Relaxed crystal structures

Na2AgVSe4 (Pc), relaxed in r2SCAN+rVV10:
{"group": "Pn", "cell": {"a": 7.662, "b": 7.793, "c": 6.779, "beta": 99.33}, "sites": [["V", "2a", 0, 0.7877, 0], ["Ag", "2a", 0.3327, 0.3202, 0.0739], ["Na", "2a", 0.8963, 0.3754, 1.04], ["Na", "2a", 0.9198, 0.0856, 0.4795], ["Se", "2a", 0.1882, 0.5989, 0.8785], ["Se", "2a", 0.7136, 0.7005, 0.9082], ["Se", "2a", 0.0554, 0.0592, 0.9047], ["Se", "2a", 1.055, 0.7682, 0.3396]]}

Na3VSe3S (R3c), relaxed in r2SCAN+rVV10:
{"group": "R3c", "cell": {"a": 10.515, "c": 11.821}, "sites": [["Na", "18b", 0.0183, 0.4695, 0], ["V", "6a", 0, 0, 0.0166], ["Se", "18b", 0.0916, 0.2378, 0.078], ["S", "6a", 0, 0, 0.3382]]}

Na3VSeS3 (Cc), relaxed in r2SCAN:
{"group": "Cc", "cell": {"a": 9.967, "b": 10.043, "c": 7.26, "beta": 93.54}, "sites": [["V", "4a", 0.0166, 0.2573, 0.0166], ["Na", "4a", 1.0008, 0.7178, 0.0226], ["Na", "4a", 0.2525, 0.0144, 0.5918], ["Na", "4a", 0.7645, 0.0019, 0.4368], ["S", "4a", 0.0431, 0.4403, 0.1719], ["Se", "4a", 0.991, 0.0822, 0.2139], ["S", "4a", 0.188, 0.2214, 0.8542], ["S", "4a", 0.8369, 0.2749, 0.8427]]}

Na3VSeS3 (Cc), relaxed in r2SCAN+rVV10:
{"group": "Cc", "cell": {"a": 9.901, "b": 9.962, "c": 7.206, "beta": 93.59}, "sites": [["V", "4a", 0.0166, 0.2559, 0.0166], ["Na", "4a", 0.0047, 0.7206, 0.0076], ["Na", "4a", 0.2555, 0.0077, 0.5855], ["Na", "4a", 0.7762, 0.9963, 0.4359], ["S", "4a", 0.0461, 0.4397, 0.1714], ["S", "4a", 0.9949, 0.0872, 0.1989], ["Se", "4a", 0.2002, 0.2235, 0.8384], ["S", "4a", 0.8378, 0.2753, 0.8378]]}

Na3VSeS3 (Cmc21), relaxed in r2SCAN+rVV10:
{"group": "Cmc2_1", "cell": {"a": 9.708, "b": 10.437, "c": 6.974}, "sites": [["Na", "4a", 0, 0.2062, 0], ["Na", "8b", 0.2171, 0.4657, 0.0154], ["V", "4a", 0, 0.2587, 0.5034], ["Se", "4a", 0, 0.0599, 0.3605], ["S", "4a", 0, 0.4078, 0.2857], ["S", "8b", 0.1791, 0.2779, 0.6796]]}

Na3VSeS3 (P21), relaxed in r2SCAN+rVV10:
{"group": "P2_1", "cell": {"a": 6.987, "b": 6.996, "c": 7.238, "beta": 90.52}, "sites": [["V", "2a", 0.2477, 0.5, 0.7552], ["Na", "2a", 0.2468, 0.5044, 0.248], ["Na", "2a", 0.7508, 0.4933, 0.1642], ["Na", "2a", 0.7591, 0.4975, 0.6748], ["S", "2a", 0.0447, 0.3461, 0.9227], ["S", "2a", 0.4543, 0.6475, 0.9239], ["S", "2a", 0.0988, 0.7033, 0.5835], ["Se", "2a", 0.4083, 0.2839, 0.5762]]}
